Relaxed surfaces of La2TiO5 (Pnma)

Miller indices refer to the conventional cell with roughly a = 11.0 Å, b = 3.9 Å, c = 11.4 Å. A slab's termination, or an adsorbate's site, needn't be the most stable one. Unless it was free, the lattice is the bulk crystal's, which may come from another functional.

A (210) slab (32 La, 80 O and 16 Ti atoms), relaxed in r2SCAN+U:
128
Lattice="11.4502 0 0 0 13.5486 0 0 0 27.2283" pbc="T T F"
O 2.91 1.857 7.767
O 2.815 8.631 7.767
O 11.131 1.44 8.077
O 7.161 1.669 8.113
O 6.045 8.215 8.077
O 10.014 8.443 8.113
O 1.131 5.13 8.241
O 4.594 11.904 8.241
O 7.997 4.641 8.32
O 9.178 11.415 8.32
Ti 1.41 1.268 8.635
Ti 4.315 8.042 8.635
La 5.041 0.641 8.735
La 3.16 4.122 8.7
La 0.684 7.415 8.735
La 2.565 10.896 8.7
La 8.954 0.277 8.899
La 8.221 7.051 8.899
La 10.694 3.886 8.955
La 6.482 10.66 8.955
Ti 7.256 3.25 9.156
Ti 9.92 10.024 9.156
O 5.328 3.099 9.397
O 3.857 6.455 9.398
O 0.397 9.873 9.397
O 1.868 13.229 9.398
O 10.269 6.118 9.711
O 6.906 12.892 9.711
O 8.889 2.487 9.83
O 1.402 2.662 9.844
O 8.287 9.261 9.83
O 4.324 9.436 9.844
O 3.07 4.2 11.049
O 2.656 10.975 11.049
O 4.554 0.661 11.091
O 1.172 7.435 11.091
O 7.164 3.991 11.167
O 10.011 10.765 11.167
O 9.456 0.154 11.349
O 11.044 3.778 11.349
O 7.719 6.929 11.349
O 6.132 10.552 11.349
Ti 1.43 3.498 11.715
Ti 4.295 10.272 11.715
La 3.268 6.478 11.821
La 2.457 13.252 11.821
La 5.063 2.94 11.898
La 0.662 9.714 11.898
La 10.73 6.137 12.098
La 6.446 12.911 12.098
La 8.977 2.538 12.184
La 8.198 9.312 12.184
Ti 7.202 5.54 12.35
Ti 9.974 12.315 12.35
O 1.855 2.043 12.646
O 5.345 5.312 12.62
O 3.87 8.817 12.646
O 0.38 12.086 12.62
O 6.894 1.612 12.895
O 1.406 4.993 12.929
O 10.281 8.386 12.895
O 4.319 11.767 12.929
O 8.821 4.813 13.013
O 8.355 11.588 13.013
O 3.096 6.518 14.215
O 2.63 13.292 14.215
O 4.556 2.945 14.333
O 7.131 6.339 14.299
O 1.169 9.719 14.333
O 10.044 13.113 14.299
O 9.595 2.514 14.582
O 11.07 6.019 14.609
O 7.581 9.289 14.582
O 6.105 12.794 14.609
Ti 1.476 5.791 14.878
Ti 4.249 12.565 14.878
La 2.473 2.019 15.044
La 3.252 8.794 15.044
La 5.004 5.195 15.13
La 0.721 11.969 15.13
La 6.387 1.617 15.33
La 10.788 8.391 15.33
La 8.993 4.853 15.407
La 8.182 11.627 15.407
Ti 10.02 1.059 15.513
Ti 7.156 7.834 15.513
O 0.407 0.779 15.879
O 1.994 4.403 15.88
O 5.319 7.553 15.879
O 3.731 11.177 15.88
O 4.286 0.566 16.062
O 6.897 3.896 16.137
O 1.439 7.34 16.062
O 10.279 10.67 16.137
O 8.381 0.357 16.18
O 8.795 7.131 16.18
O 10.049 1.895 17.384
O 2.562 2.07 17.398
O 7.127 8.669 17.384
O 3.163 8.845 17.398
O 4.544 5.213 17.518
O 1.181 11.988 17.518
O 6.122 1.458 17.832
O 9.582 4.876 17.83
O 11.053 8.233 17.832
O 7.593 11.651 17.83
Ti 4.195 1.307 18.073
Ti 1.53 8.082 18.073
La 0.757 0.671 18.273
La 2.496 4.28 18.329
La 4.969 7.445 18.273
La 3.229 11.054 18.329
La 8.29 0.435 18.529
La 6.409 3.916 18.493
La 8.885 7.21 18.529
La 10.766 10.69 18.493
Ti 10.04 3.289 18.594
Ti 7.135 10.064 18.594
O 2.272 6.69 18.908
O 3.453 13.464 18.908
O 6.856 6.201 18.987
O 10.319 12.976 18.987
O 4.289 2.888 19.115
O 1.436 9.662 19.115
O 0.319 3.117 19.151
O 5.406 9.891 19.151
O 8.54 2.7 19.462
O 8.636 9.474 19.462

A (110) slab (24 La, 60 O and 12 Ti atoms), relaxed in r2SCAN+U:
96
Lattice="11.4502 0 0 0 11.7157 0 0 0 26.8054" pbc="T T F"
O 4.553 10.807 7.985
O 9.584 10.584 8.115
La 2.535 9.673 8.345
O 0.344 8.501 8.542
La 6.364 9.344 8.473
O 2.89 2.5 8.58
O 8.488 7.999 8.663
O 11.129 2.073 8.817
Ti 10.03 9.002 8.778
O 7.141 2.217 8.927
O 4.291 8.151 8.89
La 5.023 1.08 9.179
La 8.975 0.752 9.312
Ti 1.406 1.692 9.277
O 1.877 11.659 9.547
O 6.883 11.191 9.719
O 7.96 4.997 9.922
O 1.141 5.428 10.017
La 3.18 4.417 10.079
La 10.684 4.117 10.314
Ti 7.226 3.451 10.368
O 5.292 3.243 10.512
O 10.068 8.935 10.645
O 2.588 9.094 10.559
O 6.151 8.521 10.681
O 8.877 2.57 10.825
Ti 4.263 8.172 10.79
O 1.432 2.608 10.858
La 8.232 7.157 11
La 0.706 7.541 10.999
O 3.782 6.539 11.329
O 4.553 0.431 11.44
O 10.272 6.122 11.604
O 9.451 11.647 11.682
La 2.438 11.073 11.947
La 6.452 10.607 12.068
Ti 9.989 10.069 12.334
O 3.076 3.876 12.372
O 0.394 9.734 12.405
O 7.117 3.604 12.45
O 4.312 9.318 12.505
O 11.047 3.368 12.582
O 8.379 9.105 12.574
La 5.016 2.377 12.873
Ti 1.447 3.016 12.859
La 8.967 1.952 13.097
O 1.914 1.404 13.449
O 7.639 6.43 13.356
O 1.157 6.983 13.353
O 6.882 0.851 13.452
La 3.242 5.882 13.708
Ti 7.172 4.818 13.947
La 10.741 5.457 13.933
O 5.322 4.466 14.223
O 2.653 10.445 14.231
O 10.037 10.232 14.3
O 8.801 3.958 14.433
O 1.392 4.231 14.355
O 6.119 9.815 14.401
Ti 4.264 9.481 14.471
La 0.727 8.943 14.738
La 8.163 8.477 14.858
O 3.726 7.903 15.123
O 4.547 1.712 15.201
O 10.278 7.403 15.366
O 9.507 1.295 15.476
La 6.431 0.293 15.807
La 2.507 0.677 15.805
O 7.157 5.226 15.947
O 3.152 5.264 15.981
Ti 9.988 11.377 16.016
O 0.426 11.029 16.124
O 8.313 10.455 16.246
O 4.343 10.615 16.161
O 11.017 4.591 16.293
Ti 1.501 4.383 16.438
La 4.959 3.717 16.491
La 8.905 3.417 16.726
O 6.866 2.406 16.789
O 2.235 2.837 16.883
O 1.158 8.359 17.086
O 7.602 7.891 17.258
Ti 7.131 6.142 17.529
La 3.25 7.082 17.493
La 10.749 6.754 17.626
O 1.416 5.617 17.878
O 10.016 11.399 17.915
O 5.404 5.761 17.988
Ti 4.305 10.547 18.028
O 2.763 11.551 18.142
O 8.615 5.334 18.226
La 0.639 10.206 18.333
O 6.069 11.048 18.263
La 8.26 9.877 18.461
O 3.859 8.966 18.691
O 10.278 8.743 18.821

A (010) slab (24 La, 60 O and 12 Ti atoms), relaxed in r2SCAN+U:
96
Lattice="11.0373 0 0 0 11.4502 0 0 0 27.4263" pbc="T T F"
O 8.022 2.938 7.726
O 8.609 11.108 7.77
La 9.85 8.884 7.938
O 10.71 1.979 7.993
La 9.487 5.066 7.982
O 0.016 6.874 7.965
O 8.293 7.139 7.979
Ti 9.021 1.433 8.119
O 2.936 8.558 9.617
O 2.422 0.326 9.691
La 1.5 6.435 9.725
La 1.135 2.462 9.761
La 6.649 3.148 9.758
O 10.867 4.561 9.752
O 7.983 5.268 9.786
Ti 7.653 7.2 9.785
O 8.616 8.872 9.846
O 0.253 9.569 9.765
O 8.471 1.388 9.89
O 2.731 4.3 9.851
O 6.024 7.817 9.875
La 7.034 10.74 9.879
O 5.64 1.134 10.005
Ti 1.989 10.044 10.055
O 5.097 3.745 11.628
Ti 3.373 4.266 11.62
La 4.395 8.213 11.596
La 4.049 0.737 11.7
O 7.961 3.072 11.737
O 3.047 6.144 11.717
O 0.165 6.893 11.675
O 8.257 7.116 11.74
O 10.656 1.956 11.762
O 2.436 2.601 11.782
La 9.553 5.002 11.764
La 9.994 8.972 11.81
O 2.484 10.052 11.829
O 5.578 10.281 11.766
O 8.512 11.042 11.765
Ti 8.939 1.45 11.874
Ti 7.622 7.172 13.593
O 5.906 7.663 13.579
O 2.487 0.398 13.745
O 5.432 1.166 13.715
O 8.429 1.401 13.722
La 1.062 2.459 13.739
La 6.58 3.266 13.688
O 2.91 4.324 13.704
O 10.951 4.559 13.711
O 8.005 5.327 13.681
La 1.512 6.436 13.679
O 3.075 8.383 13.694
O 8.593 8.793 13.733
La 7.03 10.739 13.747
O 0.387 9.512 13.848
Ti 2.103 10.004 13.834
O 7.955 3.124 15.644
Ti 3.42 4.275 15.552
O 8.002 7.124 15.597
La 4.476 8.203 15.616
La 4.034 0.724 15.663
O 2.442 2.653 15.689
O 5.137 3.769 15.664
La 9.567 4.988 15.727
O 2.993 6.133 15.661
O 0.059 6.894 15.661
O 2.739 10.059 15.687
O 8.566 11.031 15.709
Ti 8.892 1.459 15.807
O 10.616 1.98 15.799
La 9.914 8.963 15.83
O 5.684 10.283 15.751
O 0.121 4.591 17.422
Ti 7.507 7.131 17.371
O 2.952 4.337 17.537
La 1.515 6.436 17.548
O 2.465 0.457 17.641
O 8.25 1.425 17.576
O 3.097 8.303 17.58
O 0.506 9.358 17.551
Ti 2.135 9.975 17.641
O 5.349 1.164 17.674
La 1.13 2.577 17.668
La 6.654 3.263 17.665
O 7.94 5.399 17.735
O 5.772 7.606 17.661
La 7.019 10.741 17.701
O 8.454 8.617 17.81
Ti 3.502 4.292 19.307
La 3.968 0.659 19.444
O 5.191 3.746 19.434
O 2.775 10.037 19.448
La 4.331 8.291 19.489
O 5.534 10.301 19.461
O 2.504 2.787 19.7
O 3.09 6.067 19.657
